Relaxed crystal structures

BaZn2ThO5 (P4/mmm), relaxed in r2SCAN:
{"group": "P4/mmm", "cell": {"a": 3.984, "c": 7.783}, "sites": [["Ba", "1a", 0, 0, 0], ["Th", "1b", 0, 0, 0.5], ["Zn", "2h", 0.5, 0.5, 0.2495], ["O", "1c", 0.5, 0.5, 0], ["O", "4i", 0, 0.5, 0.3185]]}
